Relaxed crystal structures

TiTa2O7 (P63/mmc), relaxed in r2SCAN+rVV10:
{"group": "P6_3/mmc", "cell": {"a": 5.953, "c": 8.58}, "sites": [["Ti", "2b", 0, 0, 0.25], ["Ta", "4f", "1/3", "2/3", 0.0837], ["O", "2a", 0, 0, 0], ["O", "6g", 0.5, 0, 0], ["O", "6h", 0.1868, 0.3736, 0.25]]}

TiTa2O7 (Cm), relaxed in r2SCAN+rVV10:
{"group": "Cm", "cell": {"a": 20.343, "b": 3.806, "c": 11.852, "beta": 120.02}, "sites": [["Ta", "2a", 0, 0, 0], ["Ta", "2a", 0.1133, 0, 0.3723], ["Ta", "2a", 0.8882, 0, 0.6286], ["Ta", "2a", 0.8224, 0, 0.02], ["Ta", "2a", 0.1842, 0, -0.0004], ["Ti", "2a", 0.2963, 0, 0.3635], ["Ta", "2a", 0.7059, 0, 0.6454], ["Ti", "2a", 0.9265, 0, 0.3803], ["Ti", "2a", 0.0749, 0, 0.6347], ["O", "2a", 0.0018, 0.5, 0.0056], ["O", "2a", 0.0482, 0, 0.1983], ["O", "2a", 0.9516, 0, 0.8061], ["O", "2a", 0.9006, 0, -0.0135], ["O", "2a", 0.1011, 0, 0.0195], ["O", "2a", 0.8803, 0, 0.2013], ["O", "2a", 0.1279, 0, 0.8128], ["O", "2a", 0.2506, 0, 0.1944], ["O", "2a", 0.7535, 0, 0.8197], ["O", "2a", 0.2086, 0, 0.3824], ["O", "2a", 0.7911, 0, 0.6235], ["O", "2a", 0.0285, 0, 0.4293], ["O", "2a", 0.9753, 0, 0.5892], ["O", "2a", 0.1281, 0.5, 0.4265], ["O", "2a", 0.8727, 0.5, 0.5864], ["O", "2a", 0.794, 0.5, 0.006], ["O", "2a", 0.2117, 0.5, 0.0075], ["O", "2a", 0.3279, 0.5, 0.411], ["O", "2a", 0.6767, 0.5, 0.6027], ["O", "2a", 0.9041, 0.5, 0.3837], ["O", "2a", 0.099, 0.5, 0.6299]]}

TiTa2O7 (Pnna), relaxed in r2SCAN+rVV10:
{"group": "Pnna", "cell": {"a": 5.596, "b": 17.228, "c": 4.716}, "sites": [["Ti", "4d", 0.0395, 0.25, 0.25], ["Ta", "8e", 0.6935, 0.3999, 0.2507], ["O", "8e", 0.2291, 0.2937, 0.529], ["O", "8e", 0.9925, 0.3486, 0.0466], ["O", "8e", 0.9274, 0.4266, 0.5428], ["O", "4c", 0.75, 0.5, 0.0852]]}

TiTa2O7 (Pnma), relaxed in r2SCAN+rVV10:
{"group": "Pnma", "cell": {"a": 5.481, "b": 17.387, "c": 4.788}, "sites": [["Ti", "4a", 0, 0, 0], ["Ta", "8d", 0.6846, 0.1488, -0.0006], ["O", "8d", 0.2035, 0.0386, 0.3235], ["O", "8d", 0.0043, 0.1012, 0.8209], ["O", "8d", 0.8997, 0.1715, 0.3122], ["O", "4c", 0.7339, 0.25, 0.8506]]}

TiTa2O7 (P-1), relaxed in r2SCAN+rVV10:
{"group": "P-1", "cell": {"a": 9.098, "b": 4.76, "c": 5.477, "alpha": 90.04, "beta": 90.84, "gamma": 74.89}, "sites": [["Ta", "1a", 0, 0, 0], ["Ta", "1g", 0, 0.5, 0.5], ["Ti", "2i", 0.3054, 0.8539, 0.6902], ["Ta", "2i", 0.3144, 0.349, 0.1951], ["O", "2i", 0.0776, 0.2817, 0.202], ["O", "2i", 0.0774, 0.1408, 0.7024], ["O", "2i", 0.2008, 0.7141, 0.0136], ["O", "2i", 0.2015, 0.5838, 0.5074], ["O", "2i", 0.3431, 0.1304, 0.9148], ["O", "2i", 0.3431, 0.0233, 0.4174], ["O", "2i", 0.4928, 0.593, 0.7511]]}

TiTa2O7 (P21/c), relaxed in r2SCAN+rVV10:
{"group": "P2_1/n", "cell": {"a": 17.561, "b": 4.761, "c": 5.479, "beta": 90.86}, "sites": [["Ta", "4e", 0.2506, 0.2584, 0.9977], ["Ti", "4e", 0.4032, 0.2563, 0.6899], ["Ta", "4e", 0.4067, 0.7558, 0.1946], ["O", "4e", 0.2891, 0.572, 0.203], ["O", "4e", 0.2884, 0.4308, 0.701], ["O", "4e", 0.3502, 0.0652, 0.0141], ["O", "4e", 0.3508, 0.9352, 0.5071], ["O", "4e", 0.4213, 0.552, 0.9143], ["O", "4e", 0.4217, 0.4448, 0.4175], ["O", "4e", 0.4967, 0.0896, 0.7512]]}

TiTa2O7 (I-4m2), relaxed in r2SCAN+rVV10:
{"group": "I-4m2", "cell": {"a": 3.835, "c": 17.709}, "sites": [["Ti", "2a", 0, 0, 0], ["Ta", "4f", 0, 0.5, 0.1424], ["O", "4f", 0, 0.5, 0.022], ["O", "4e", 0, 0, 0.1133], ["O", "4e", 0, 0, 0.3571], ["O", "2c", 0, 0.5, 0.25]]}

TiTa2O7 (Imma), relaxed in r2SCAN+rVV10:
{"group": "Imma", "cell": {"a": 11.073, "b": 17.37, "c": 5.473}, "sites": [["Ti", "8f", 0.1323, 0, 0], ["Ta", "8g", 0.25, 0.1416, 0.25], ["Ta", "8h", 0, 0.1429, 0.7328], ["O", "4c", 0.25, 0.25, 0.25], ["O", "4e", 0, 0.25, 0.8228], ["O", "8g", 0.25, 0.0203, 0.25], ["O", "8h", 0, 0.0225, 0.778], ["O", "16j", 0.1253, 0.1423, 0.5056], ["O", "16j", 0.1281, 0.1154, 0.0053]]}
